Relaxed structures from a DFT study of interstitial H at the extrinsic stacking fault on (0001) in GaN (P63mc)

They can include metastable forms and reference structures, such as a clean host or a free molecule. Learned potentials proposed many of the starting structures, and made any amorphous part.

A guest at one site (Ga132HN132, charge +1), relaxed in r2SCAN:
265
Lattice="9.551 -5.5143 0 0 11.0286 0 0 0 28.5262" pbc="T T T"
H 0 0.002 1.196
N 4.781 -2.758 1.945
N 7.965 -2.757 1.945
N 3.181 -0.001 1.945
N 6.369 0.002 1.943
N 1.589 2.758 1.945
N 4.773 2.757 1.945
N 7.959 2.764 1.945
N 0.001 5.52 1.945
N 3.185 5.516 1.943
N 6.372 5.513 1.945
N 1.594 8.278 1.945
N 0.001 0.002 2.204
Ga 6.37 -3.675 2.601
Ga 4.784 -0.92 2.596
Ga 7.959 -0.91 2.596
Ga 3.184 1.839 2.601
Ga 6.363 1.835 2.596
Ga 1.595 4.604 2.596
Ga 4.77 4.595 2.596
Ga 3.19 7.35 2.596
Ga 0.001 7.356 2.601
Ga 1.649 -0.95 2.658
Ga 0.001 1.905 2.659
Ga 7.904 4.564 2.659
N 6.37 -3.675 4.545
N 4.777 -0.917 4.541
N 7.96 -0.917 4.541
N 3.183 1.839 4.545
N 6.369 1.84 4.541
N 1.594 4.597 4.541
N 4.777 4.597 4.541
N 0.001 7.356 4.545
N 3.185 7.354 4.541
N 1.604 -0.923 4.582
N 0.001 1.852 4.582
N 7.95 4.591 4.582
Ga 4.776 -2.755 5.193
Ga 7.953 -2.748 5.211
Ga 0.001 0.002 5.21
Ga 3.195 0.005 5.21
Ga 6.369 0.002 5.193
Ga 7.958 2.749 5.21
Ga 1.601 2.766 5.211
Ga 4.778 2.759 5.193
Ga 0.001 5.515 5.193
Ga 3.185 5.516 5.193
Ga 6.359 5.519 5.211
Ga 1.595 8.263 5.21
N 4.776 -2.755 7.138
N 7.957 -2.754 7.149
N 0.001 0.002 7.149
N 3.188 0.004 7.149
N 6.369 0.002 7.138
N 1.596 2.761 7.149
N 4.778 2.759 7.138
N 7.96 2.755 7.149
N 0.001 5.515 7.138
N 3.185 5.516 7.138
N 6.365 5.518 7.149
N 1.593 8.269 7.149
Ga 6.366 -3.673 7.793
Ga 1.595 -0.918 7.791
Ga 4.779 -0.918 7.79
Ga 7.96 -0.915 7.79
Ga 0.001 1.842 7.791
Ga 3.188 1.842 7.793
Ga 6.367 1.838 7.79
Ga 1.594 4.6 7.79
Ga 4.774 4.596 7.79
Ga 7.959 4.596 7.791
Ga 0.001 7.351 7.793
Ga 3.187 7.353 7.79
N 6.368 -3.674 9.737
N 1.594 -0.918 9.736
N 4.778 -0.918 9.735
N 7.961 -0.916 9.735
N 0.001 1.841 9.736
N 3.186 1.84 9.737
N 6.368 1.839 9.735
N 1.593 4.598 9.735
N 4.776 4.596 9.735
N 7.96 4.597 9.736
N 0.001 7.353 9.737
N 3.186 7.354 9.735
Ga 4.776 -2.755 10.378
Ga 7.96 -2.755 10.376
Ga 0.001 0.002 10.376
Ga 3.186 0.002 10.376
Ga 6.369 0.002 10.377
Ga 1.593 2.76 10.376
Ga 4.777 2.759 10.378
Ga 7.96 2.758 10.376
Ga 0.001 5.516 10.378
Ga 3.185 5.516 10.377
Ga 6.368 5.516 10.376
Ga 1.594 8.273 10.376
N 4.776 -2.755 12.327
N 7.96 -2.755 12.326
N 0.001 0.002 12.326
N 3.185 0.002 12.326
N 6.369 0.002 12.326
N 1.593 2.759 12.326
N 4.777 2.759 12.327
N 7.96 2.759 12.326
N 0.001 5.515 12.327
N 3.185 5.516 12.326
N 6.368 5.516 12.326
N 1.593 8.273 12.326
Ga 7.96 -4.594 12.966
Ga 3.184 -1.836 12.967
Ga 6.368 -1.837 12.967
Ga 1.593 0.921 12.966
Ga 4.777 0.921 12.967
Ga 7.961 0.921 12.967
Ga 0.001 3.677 12.967
Ga 3.185 3.678 12.967
Ga 6.369 3.678 12.967
Ga 1.593 6.435 12.967
Ga 4.777 6.435 12.967
Ga 0.001 9.192 12.966
N 7.96 -4.594 14.919
N 3.184 -1.836 14.919
N 6.368 -1.837 14.919
N 1.593 0.921 14.919
N 4.777 0.921 14.919
N 7.961 0.92 14.919
N 0.001 3.677 14.919
N 3.185 3.678 14.919
N 6.369 3.678 14.919
N 1.593 6.435 14.919
N 4.777 6.436 14.919
N 0.001 9.192 14.919
Ga 6.369 -3.675 15.556
Ga 1.592 -0.917 15.556
Ga 4.776 -0.917 15.554
Ga 7.96 -0.918 15.555
Ga 0.001 1.839 15.556
Ga 3.184 1.84 15.556
Ga 6.369 1.84 15.554
Ga 1.593 4.596 15.554
Ga 4.777 4.597 15.554
Ga 7.961 4.597 15.556
Ga 0.001 7.354 15.556
Ga 3.184 7.354 15.555
N 6.369 -3.675 17.512
N 1.592 -0.917 17.512
N 4.776 -0.917 17.509
N 7.96 -0.919 17.509
N 0.001 1.839 17.512
N 3.184 1.839 17.512
N 6.37 1.84 17.509
N 1.593 4.596 17.509
N 4.778 4.598 17.509
N 7.961 4.597 17.512
N 0.001 7.355 17.512
N 3.184 7.355 17.509
Ga 4.776 -2.755 18.142
Ga 7.961 -2.756 18.147
Ga 0.001 0.002 18.15
Ga 3.184 0.001 18.147
Ga 6.368 0.002 18.142
Ga 1.592 2.758 18.147
Ga 4.777 2.759 18.142
Ga 7.96 2.76 18.147
Ga 0.001 5.516 18.142
Ga 3.185 5.516 18.142
Ga 6.369 5.515 18.147
Ga 1.593 8.274 18.147
N 4.777 -2.755 20.095
N 7.963 -2.756 20.105
N 0.001 0.002 20.109
N 3.183 0 20.105
N 6.368 0.002 20.096
N 1.591 2.758 20.105
N 4.777 2.759 20.095
N 7.96 2.761 20.105
N 0.001 5.516 20.095
N 3.185 5.516 20.096
N 6.37 5.514 20.105
N 1.594 8.275 20.105
Ga 6.366 -3.673 20.725
Ga 1.592 -0.917 20.738
Ga 4.779 -0.919 20.727
Ga 7.961 -0.914 20.727
Ga 0.001 1.839 20.738
Ga 3.187 1.841 20.725
Ga 6.366 1.838 20.727
Ga 1.593 4.6 20.727
Ga 4.774 4.595 20.727
Ga 7.961 4.597 20.738
Ga 0.001 7.351 20.725
Ga 3.188 7.353 20.727
N 6.363 -3.671 22.681
N 1.591 -0.916 22.708
N 4.781 -0.92 22.683
N 7.96 -0.912 22.683
N 0.001 1.838 22.708
N 3.19 1.843 22.681
N 6.364 1.837 22.683
N 1.593 4.602 22.683
N 4.772 4.594 22.683
N 7.962 4.598 22.708
N 0.001 7.348 22.681
N 3.19 7.351 22.683
Ga 4.774 -2.754 23.321
Ga 7.947 -2.746 23.303
Ga 0.001 0.002 23.332
Ga 3.2 0.008 23.303
Ga 6.369 0.002 23.32
Ga 7.959 2.743 23.303
Ga 1.606 2.768 23.303
Ga 4.779 2.76 23.321
Ga 0.001 5.513 23.321
Ga 3.185 5.516 23.32
Ga 6.354 5.523 23.303
Ga 1.595 8.257 23.303
N 4.774 -2.754 25.28
N 7.938 -2.737 25.259
N 3.212 0.012 25.259
N 6.369 0.002 25.278
N 7.956 2.731 25.259
N 1.615 2.777 25.259
N 4.779 2.76 25.28
N 0.001 5.513 25.28
N 3.185 5.516 25.278
N 6.342 5.526 25.259
N 1.598 8.245 25.259
N 0.001 0.002 25.36
Ga 1.67 -0.962 25.833
Ga 0.001 1.928 25.833
Ga 7.884 4.553 25.833
Ga 6.363 -3.671 25.917
Ga 4.79 -0.92 25.921
Ga 7.956 -0.905 25.921
Ga 3.191 1.843 25.917
Ga 6.36 1.83 25.921
Ga 1.597 4.609 25.921
Ga 4.764 4.594 25.921
Ga 0.001 7.347 25.917
Ga 3.194 7.344 25.921
N 1.63 -0.938 27.82
Ga 0.002 0.002 27.814
N 0.001 1.882 27.82
N 7.924 4.576 27.82
N 6.371 -3.676 27.872
N 4.776 -0.917 27.875
N 7.961 -0.919 27.875
N 3.182 1.838 27.872
N 6.37 1.841 27.875
N 1.593 4.596 27.875
N 4.778 4.598 27.875
N 0.001 7.357 27.872
N 3.184 7.355 27.875
Ga 4.776 -2.755 28.522
Ga 7.951 -2.752 28.523
Ga 3.192 0.008 28.523
Ga 6.369 0.002 28.521
Ga 7.963 2.749 28.523
Ga 1.603 2.762 28.523
Ga 4.778 2.76 28.522
Ga 0.001 5.515 28.522
Ga 3.185 5.516 28.521
Ga 6.361 5.523 28.523
Ga 1.591 8.263 28.523

A guest at one site (Ga132HN132, charge +1), relaxed in r2SCAN:
265
Lattice="9.551 -5.5143 0 0 11.0286 0 0 0 28.5262" pbc="T T T"
N 4.776 -2.757 1.949
N 7.96 -2.757 1.95
N 3.183 0 1.95
N 6.368 0 1.949
N 1.591 2.757 1.95
N 4.775 2.757 1.949
N 7.96 2.758 1.95
N 0 5.515 1.949
N 3.184 5.515 1.949
N 6.368 5.514 1.95
N 1.592 8.272 1.95
N 0 0 1.951
Ga 6.368 -3.676 2.583
Ga 1.592 -0.919 2.585
Ga 4.775 -0.919 2.582
Ga 7.959 -0.919 2.582
Ga 0 1.838 2.585
Ga 3.183 1.838 2.583
Ga 6.368 1.839 2.582
Ga 1.592 4.595 2.582
Ga 4.776 4.596 2.582
Ga 7.96 4.596 2.585
Ga 0 7.353 2.583
Ga 3.184 7.353 2.582
N 6.368 -3.676 4.542
N 1.591 -0.918 4.544
N 4.775 -0.918 4.54
N 7.96 -0.92 4.54
N 0 1.837 4.544
N 3.183 1.838 4.542
N 6.368 1.839 4.54
N 1.592 4.594 4.54
N 4.777 4.596 4.54
N 7.961 4.596 4.544
N 0 7.354 4.542
N 3.183 7.353 4.54
Ga 4.776 -2.757 5.169
Ga 7.959 -2.757 5.172
Ga 0 0 5.176
Ga 3.184 0 5.172
Ga 6.368 0 5.169
Ga 1.592 2.758 5.172
Ga 4.776 2.757 5.169
Ga 7.959 2.757 5.172
Ga 0 5.515 5.169
Ga 3.184 5.515 5.169
Ga 6.367 5.514 5.172
Ga 1.592 8.272 5.172
N 4.777 -2.758 7.127
N 7.961 -2.757 7.135
N 0 0 7.146
N 3.183 -0.001 7.135
N 6.368 0 7.127
N 1.591 2.757 7.135
N 4.774 2.757 7.127
N 7.959 2.759 7.135
N 0 5.516 7.127
N 3.184 5.514 7.127
N 6.368 5.513 7.135
N 1.593 8.273 7.135
Ga 6.366 -3.675 7.76
Ga 1.597 -0.922 7.759
Ga 4.779 -0.921 7.758
Ga 7.96 -0.915 7.758
Ga 0 1.844 7.76
Ga 3.186 1.839 7.76
Ga 6.364 1.837 7.758
Ga 1.592 4.599 7.758
Ga 4.772 4.593 7.758
Ga 7.955 4.593 7.76
Ga 0 7.351 7.76
Ga 3.188 7.351 7.758
N 6.367 -3.676 9.72
N 1.591 -0.918 9.747
N 4.778 -0.922 9.715
N 7.961 -0.916 9.715
N 0 1.837 9.747
N 3.184 1.839 9.72
N 6.364 1.838 9.715
N 1.591 4.599 9.715
N 4.774 4.593 9.715
N 7.961 4.596 9.747
N 0 7.352 9.72
N 3.187 7.352 9.715
Ga 7.947 -2.744 10.348
Ga 0 0 10.268
Ga 3.201 0.004 10.348
Ga 6.368 0 10.349
Ga 7.955 2.741 10.348
Ga 1.604 2.77 10.348
Ga 3.184 5.514 10.349
Ga 6.351 5.519 10.348
Ga 1.597 8.255 10.348
Ga 4.775 -2.756 10.354
Ga 4.777 2.758 10.354
Ga 0 5.513 10.354
N 4.773 -2.756 12.31
N 7.949 -2.73 12.303
N 3.212 -0.004 12.303
N 6.368 0 12.305
N 7.942 2.735 12.303
N 1.603 2.784 12.303
N 4.778 2.759 12.31
N 0 5.512 12.31
N 3.184 5.514 12.305
N 6.339 5.51 12.303
N 1.61 8.249 12.303
N 0 0 12.471
Ga 7.828 -4.519 12.954
Ga 3.188 -1.84 12.962
Ga 6.349 -1.821 12.962
Ga 4.799 0.926 12.962
Ga 7.954 0.895 12.962
Ga 1.724 0.995 12.954
Ga 0 3.681 12.962
Ga 3.202 3.693 12.962
Ga 6.363 3.674 12.962
Ga 1.598 6.409 12.962
Ga 4.752 6.441 12.962
Ga 0 9.039 12.954
H 0 0 13.503
N 7.956 -4.593 14.896
N 3.186 -1.839 14.906
N 6.367 -1.837 14.909
N 1.595 0.921 14.896
N 4.777 0.92 14.909
N 7.959 0.918 14.909
N 0 3.679 14.906
N 3.185 3.677 14.909
N 6.365 3.675 14.906
N 1.592 6.433 14.909
N 4.775 6.434 14.909
N 0 9.187 14.896
Ga 6.359 -3.671 15.569
Ga 1.602 -0.925 15.56
Ga 4.777 -0.918 15.563
Ga 7.958 -0.919 15.563
Ga 3.192 1.843 15.569
Ga 6.368 1.837 15.563
Ga 0 1.85 15.56
Ga 1.593 4.595 15.563
Ga 4.775 4.597 15.563
Ga 7.949 4.589 15.56
Ga 0 7.343 15.569
Ga 3.183 7.351 15.563
N 6.368 -3.676 17.508
N 1.591 -0.918 17.5
N 4.775 -0.919 17.506
N 7.96 -0.919 17.506
N 0 1.837 17.5
N 3.184 1.838 17.508
N 6.368 1.839 17.506
N 1.592 4.595 17.506
N 4.776 4.595 17.506
N 7.96 4.596 17.5
N 0 7.353 17.508
N 3.184 7.353 17.506
Ga 4.775 -2.756 18.16
Ga 7.96 -2.756 18.159
Ga 0 0 18.156
Ga 3.184 0 18.159
Ga 6.367 0 18.159
Ga 1.592 2.758 18.159
Ga 4.777 2.758 18.16
Ga 7.959 2.757 18.159
Ga 0 5.513 18.16
Ga 3.184 5.515 18.159
Ga 6.367 5.514 18.159
Ga 1.593 8.272 18.159
N 4.776 -2.757 20.103
N 7.96 -2.757 20.102
N 0 0 20.099
N 3.183 0 20.102
N 6.367 0 20.103
N 1.591 2.757 20.102
N 4.776 2.757 20.103
N 7.959 2.758 20.102
N 0 5.515 20.103
N 3.184 5.515 20.103
N 6.368 5.514 20.102
N 1.592 8.272 20.102
Ga 6.368 -3.676 20.75
Ga 1.592 -0.918 20.75
Ga 4.776 -0.919 20.751
Ga 7.959 -0.919 20.751
Ga 0 1.838 20.75
Ga 3.184 1.838 20.75
Ga 6.368 1.838 20.751
Ga 1.592 4.595 20.751
Ga 4.776 4.596 20.751
Ga 7.96 4.596 20.75
Ga 0 7.353 20.75
Ga 3.184 7.353 20.751
N 6.368 -3.676 22.696
N 1.592 -0.919 22.696
N 4.776 -0.919 22.697
N 7.959 -0.919 22.697
N 0 1.838 22.696
N 3.184 1.838 22.696
N 6.368 1.839 22.697
N 1.592 4.595 22.697
N 4.776 4.596 22.697
N 7.96 4.596 22.696
N 0 7.353 22.696
N 3.184 7.353 22.697
Ga 4.776 -2.757 23.341
Ga 7.959 -2.757 23.341
Ga 0 0 23.342
Ga 3.184 0 23.341
Ga 6.368 0 23.341
Ga 1.592 2.757 23.341
Ga 4.776 2.758 23.341
Ga 7.959 2.758 23.341
Ga 0 5.515 23.341
Ga 3.184 5.515 23.341
Ga 6.368 5.515 23.341
Ga 1.592 8.272 23.341
N 4.776 -2.757 25.29
N 7.959 -2.757 25.29
N 0 0 25.29
N 3.184 0 25.29
N 6.367 0 25.29
N 1.592 2.757 25.29
N 4.776 2.757 25.29
N 7.959 2.758 25.29
N 0 5.515 25.29
N 3.184 5.515 25.29
N 6.368 5.515 25.29
N 1.592 8.272 25.29
Ga 6.368 -3.676 25.931
Ga 1.592 -0.919 25.931
Ga 4.776 -0.919 25.931
Ga 7.959 -0.919 25.931
Ga 0 1.838 25.931
Ga 3.184 1.838 25.931
Ga 6.368 1.839 25.931
Ga 1.592 4.596 25.931
Ga 4.776 4.596 25.931
Ga 7.959 4.596 25.931
Ga 0 7.353 25.931
Ga 3.184 7.353 25.931
N 6.368 -3.676 27.883
N 1.592 -0.919 27.883
N 4.776 -0.919 27.883
N 7.959 -0.919 27.883
N 0 1.838 27.883
N 3.184 1.838 27.883
N 6.368 1.839 27.883
N 1.592 4.595 27.883
N 4.776 4.596 27.883
N 7.96 4.596 27.883
N 0 7.353 27.883
N 3.184 7.353 27.883
Ga 4.776 -2.757 28.521
Ga 7.96 -2.757 28.521
Ga 0 0 28.521
Ga 3.184 0 28.521
Ga 6.368 0 28.52
Ga 1.592 2.757 28.521
Ga 4.776 2.757 28.521
Ga 7.959 2.758 28.521
Ga 0 5.515 28.521
Ga 3.184 5.515 28.52
Ga 6.368 5.515 28.521
Ga 1.592 8.272 28.521

A guest at one site (Ga132HN132, charge +1), relaxed in r2SCAN:
265
Lattice="9.551 -5.5143 0 0 11.0286 0 0 0 28.5262" pbc="T T T"
H 8.585 -4.957 1.579
N 9.435 -5.447 1.893
N 4.777 -2.758 1.941
N 7.973 -2.765 1.948
N 3.16 0.009 1.933
N 6.356 -0.009 1.938
N 7.952 2.724 1.94
N 1.617 2.78 1.94
N 4.778 2.759 1.942
N 0 5.511 1.942
N 3.186 5.529 1.938
N 6.382 5.507 1.948
N 1.572 8.287 1.933
Ga 6.364 -3.674 2.601
Ga 1.645 -0.949 2.603
Ga 4.772 -0.924 2.586
Ga 7.951 -0.912 2.588
Ga 3.194 1.85 2.594
Ga 6.351 1.816 2.591
Ga 9.546 1.824 2.594
Ga 1.603 4.621 2.591
Ga 4.765 4.599 2.588
Ga 3.186 7.358 2.586
Ga 0.052 1.97 2.664
Ga 7.871 4.485 2.664
N 6.363 -3.673 4.543
N 1.567 -0.905 4.518
N 4.762 -0.915 4.532
N 7.952 -0.916 4.535
N 3.18 1.844 4.538
N 6.361 1.838 4.538
N 9.544 1.839 4.538
N 1.589 4.601 4.538
N 4.77 4.601 4.535
N 3.174 7.362 4.532
N 0.002 1.853 4.568
N 7.948 4.586 4.568
Ga 9.537 -5.506 5.198
Ga 4.766 -2.752 5.189
Ga 7.944 -2.745 5.203
Ga 3.178 0.01 5.188
Ga 6.357 0.001 5.189
Ga 9.546 -0.001 5.191
Ga 7.952 2.739 5.211
Ga 1.604 2.773 5.211
Ga 4.774 2.762 5.191
Ga 3.178 5.523 5.189
Ga 6.35 5.522 5.203
Ga 1.58 8.271 5.188
N 9.544 -5.51 7.133
N 4.77 -2.754 7.131
N 7.953 -2.753 7.14
N 3.174 0.002 7.128
N 6.36 0.002 7.132
N 9.546 0.002 7.133
N 1.59 2.763 7.144
N 4.771 2.76 7.133
N 7.954 2.756 7.144
N 3.179 5.52 7.132
N 6.361 5.518 7.14
N 1.585 8.278 7.128
Ga 6.36 -3.672 7.788
Ga 9.546 -3.671 7.788
Ga 1.586 -0.915 7.786
Ga 4.769 -0.917 7.783
Ga 7.953 -0.914 7.787
Ga 3.181 1.84 7.788
Ga 6.359 1.838 7.789
Ga 9.548 1.839 7.788
Ga 1.588 4.602 7.789
Ga 4.768 4.598 7.787
Ga 7.952 4.597 7.788
Ga 3.179 7.357 7.783
N 6.363 -3.674 9.73
N 9.547 -3.674 9.729
N 1.588 -0.917 9.728
N 4.771 -0.917 9.726
N 7.955 -0.916 9.73
N 3.181 1.839 9.729
N 6.363 1.84 9.73
N 9.549 1.84 9.729
N 1.588 4.598 9.73
N 4.771 4.597 9.729
N 7.956 4.598 9.729
N 3.179 7.355 9.726
Ga 9.547 -5.512 10.376
Ga 4.771 -2.754 10.374
Ga 7.955 -2.755 10.375
Ga 3.18 0.002 10.375
Ga 6.363 0.002 10.375
Ga 9.547 0.002 10.376
Ga 1.589 2.759 10.375
Ga 4.772 2.759 10.376
Ga 7.956 2.759 10.375
Ga 3.18 5.518 10.375
Ga 6.363 5.516 10.375
Ga 1.589 8.274 10.375
N 9.549 -5.513 12.322
N 4.773 -2.756 12.321
N 7.957 -2.756 12.322
N 3.182 0.001 12.322
N 6.365 0.001 12.322
N 9.549 0.001 12.323
N 1.59 2.758 12.322
N 4.773 2.758 12.323
N 7.957 2.758 12.322
N 3.182 5.516 12.322
N 6.365 5.515 12.322
N 1.59 8.273 12.322
Ga 7.957 -4.594 12.967
Ga 3.182 -1.837 12.968
Ga 6.365 -1.837 12.967
Ga 9.549 -1.837 12.967
Ga 1.59 0.92 12.967
Ga 4.774 0.92 12.967
Ga 7.957 0.92 12.967
Ga 3.182 3.678 12.967
Ga 6.366 3.677 12.967
Ga 9.549 3.677 12.967
Ga 1.59 6.435 12.967
Ga 4.774 6.435 12.967
N 7.959 -4.595 14.917
N 3.183 -1.838 14.917
N 6.367 -1.838 14.917
N 1.592 0.919 14.917
N 4.775 0.919 14.917
N 7.959 0.919 14.917
N 0 3.676 14.917
N 3.184 3.676 14.917
N 6.367 3.676 14.917
N 1.592 6.433 14.917
N 4.775 6.434 14.917
N 0 9.19 14.917
Ga 6.368 -3.676 15.559
Ga 1.592 -0.919 15.559
Ga 4.776 -0.919 15.558
Ga 7.959 -0.919 15.558
Ga 0 1.838 15.559
Ga 3.184 1.838 15.559
Ga 6.367 1.838 15.558
Ga 1.592 4.595 15.558
Ga 4.776 4.595 15.558
Ga 7.959 4.595 15.559
Ga 0 7.352 15.559
Ga 3.184 7.352 15.558
N 6.369 -3.677 17.511
N 1.594 -0.92 17.511
N 4.777 -0.92 17.511
N 7.961 -0.92 17.511
N 0.002 1.837 17.511
N 3.185 1.837 17.511
N 6.369 1.837 17.511
N 1.594 4.594 17.511
N 4.778 4.594 17.511
N 7.961 4.594 17.511
N 0.002 7.351 17.511
N 3.185 7.351 17.511
Ga 4.778 -2.759 18.15
Ga 7.961 -2.759 18.151
Ga 0.002 -0.001 18.151
Ga 3.186 -0.001 18.151
Ga 6.37 -0.001 18.15
Ga 1.594 2.756 18.151
Ga 4.778 2.756 18.15
Ga 7.961 2.756 18.151
Ga 0.002 5.513 18.15
Ga 3.186 5.513 18.15
Ga 6.369 5.513 18.151
Ga 1.594 8.27 18.151
N 4.78 -2.76 20.103
N 7.963 -2.76 20.105
N 0.004 -0.002 20.105
N 3.188 -0.003 20.105
N 6.371 -0.002 20.103
N 1.595 2.755 20.104
N 4.78 2.755 20.103
N 7.963 2.755 20.104
N 0.004 5.512 20.103
N 3.188 5.512 20.103
N 6.371 5.512 20.105
N 1.596 8.269 20.105
Ga 6.371 -3.679 20.738
Ga 1.596 -0.922 20.738
Ga 4.78 -0.922 20.737
Ga 7.963 -0.921 20.737
Ga 0.004 1.836 20.739
Ga 3.188 1.836 20.736
Ga 6.371 1.835 20.737
Ga 1.596 4.593 20.737
Ga 4.779 4.593 20.737
Ga 7.963 4.593 20.739
Ga 0.004 7.349 20.736
Ga 3.189 7.35 20.737
N 6.373 -3.679 22.694
N 1.598 -0.923 22.696
N 4.783 -0.923 22.693
N 7.965 -0.922 22.694
N 0.006 1.835 22.696
N 3.191 1.836 22.692
N 6.372 1.834 22.693
N 1.598 4.593 22.693
N 4.781 4.592 22.694
N 7.965 4.592 22.696
N 0.005 7.348 22.692
N 3.191 7.348 22.693
Ga 4.782 -2.761 23.326
Ga 7.963 -2.759 23.324
Ga 0.006 -0.003 23.324
Ga 3.193 -0.002 23.32
Ga 6.374 -0.003 23.326
Ga 1.6 2.755 23.322
Ga 4.782 2.754 23.325
Ga 7.965 2.751 23.322
Ga 0.006 5.51 23.325
Ga 3.19 5.511 23.326
Ga 6.371 5.512 23.324
Ga 1.598 8.264 23.32
N 4.784 -2.762 25.286
N 7.964 -2.759 25.284
N 0.009 -0.005 25.29
N 3.198 -0.001 25.279
N 6.375 -0.004 25.285
N 7.965 2.749 25.281
N 1.602 2.756 25.281
N 4.783 2.754 25.284
N 0.007 5.509 25.284
N 3.192 5.51 25.285
N 6.372 5.512 25.284
N 1.6 8.26 25.279
Ga 6.375 -3.68 25.918
Ga 1.614 -0.932 25.885
Ga 4.786 -0.924 25.914
Ga 7.967 -0.921 25.915
Ga 0.009 1.845 25.899
Ga 3.192 1.836 25.913
Ga 6.373 1.833 25.915
Ga 1.599 4.594 25.915
Ga 4.781 4.59 25.915
Ga 7.958 4.585 25.899
Ga 0.006 7.346 25.913
Ga 3.194 7.346 25.914
N 6.379 -3.683 27.882
N 1.629 -0.94 27.854
N 4.785 -0.925 27.875
N 7.968 -0.923 27.877
N 0.013 1.835 27.867
N 3.191 1.836 27.874
N 6.373 1.834 27.875
N 1.599 4.593 27.875
N 4.784 4.59 27.877
N 7.968 4.586 27.867
N 0.006 7.348 27.874
N 3.194 7.347 27.875
Ga 0.045 -0.026 28.362
Ga 4.784 -2.762 28.51
Ga 7.968 -2.755 28.506
Ga 3.202 0.001 28.498
Ga 6.374 -0.004 28.507
Ga 7.964 2.747 28.505
Ga 1.603 2.759 28.505
Ga 4.783 2.754 28.511
Ga 0.007 5.51 28.511
Ga 3.191 5.511 28.507
Ga 6.37 5.506 28.506
Ga 1.6 8.255 28.498
